Relaxed structures: MgGa4O7

Hydrostatic pressure was applied to MgGa4O7. The atoms and the lattice relaxed at each pressure.

MgGa4O7 (C2/c), at 1.5 GPa, relaxed in r2SCAN:
{"group": "C2/c", "cell": {"a": 12.515, "b": 8.826, "c": 5.454, "beta": 104.96}, "sites": [["Ga", "8f", 0.1214, 0.4359, 0.7123], ["Ga", "8f", 0.1463, 0.0839, 0.8322], ["Mg", "4e", 0, 0.2199, 0.25], ["O", "4e", 0, 0.4539, 0.25], ["O", "8f", 0.1014, 0.2412, 0.6127], ["O", "8f", 0.1054, 0.0854, 0.1312], ["O", "8f", 0.1992, 0.4347, 0.0553]]}

MgGa4O7 (C2/c), at 1.5 GPa, relaxed in PBEsol:
{"group": "C2/c", "cell": {"a": 12.526, "b": 8.854, "c": 5.457, "beta": 105.12}, "sites": [["Ga", "8f", 0.121, 0.4357, 0.71], ["Ga", "8f", 0.1464, 0.0842, 0.8324], ["Mg", "4e", 0, 0.2192, 0.25], ["O", "4e", 0, 0.4532, 0.25], ["O", "8f", 0.1011, 0.2409, 0.6113], ["O", "8f", 0.1058, 0.0853, 0.1318], ["O", "8f", 0.1985, 0.4331, 0.0549]]}

MgGa4O7 (C2/c), at 3 GPa, relaxed in r2SCAN:
{"group": "C2/c", "cell": {"a": 12.449, "b": 8.798, "c": 5.438, "beta": 104.94}, "sites": [["Ga", "8f", 0.1215, 0.4358, 0.7114], ["Ga", "8f", 0.146, 0.0842, 0.8324], ["Mg", "4e", 0, 0.2204, 0.25], ["O", "4e", 0, 0.4537, 0.25], ["O", "8f", 0.1014, 0.241, 0.6115], ["O", "8f", 0.1055, 0.0858, 0.1322], ["O", "8f", 0.199, 0.433, 0.0554]]}

MgGa4O7 (C2/c), at 3 GPa, relaxed in PBEsol:
{"group": "C2/c", "cell": {"a": 12.453, "b": 8.824, "c": 5.441, "beta": 105.09}, "sites": [["Ga", "8f", 0.1212, 0.4356, 0.7091], ["Ga", "8f", 0.1462, 0.0845, 0.8327], ["Mg", "4e", 0, 0.2198, 0.25], ["O", "4e", 0, 0.453, 0.25], ["O", "8f", 0.1011, 0.2407, 0.6101], ["O", "8f", 0.106, 0.0858, 0.133], ["O", "8f", 0.1982, 0.4312, 0.055]]}

MgGa4O7 (C2/c), at 6 GPa, relaxed in r2SCAN:
{"group": "C2/c", "cell": {"a": 12.32, "b": 8.746, "c": 5.409, "beta": 104.9}, "sites": [["Ga", "8f", 0.1219, 0.4357, 0.7097], ["Ga", "8f", 0.1455, 0.0848, 0.833], ["Mg", "4e", 0, 0.2213, 0.25], ["O", "4e", 0, 0.4534, 0.25], ["O", "8f", 0.1014, 0.2407, 0.6092], ["O", "8f", 0.1059, 0.0866, 0.1343], ["O", "8f", 0.1985, 0.4297, 0.0555]]}

MgGa4O7 (C2/c), at 6 GPa, relaxed in PBEsol:
{"group": "C2/c", "cell": {"a": 12.31, "b": 8.77, "c": 5.411, "beta": 105.02}, "sites": [["Ga", "8f", 0.1216, 0.4356, 0.7075], ["Ga", "8f", 0.1456, 0.0852, 0.8336], ["Mg", "4e", 0, 0.2209, 0.25], ["O", "4e", 0, 0.4527, 0.25], ["O", "8f", 0.1011, 0.2404, 0.6079], ["O", "8f", 0.1064, 0.0866, 0.1356], ["O", "8f", 0.1976, 0.4274, 0.0553]]}
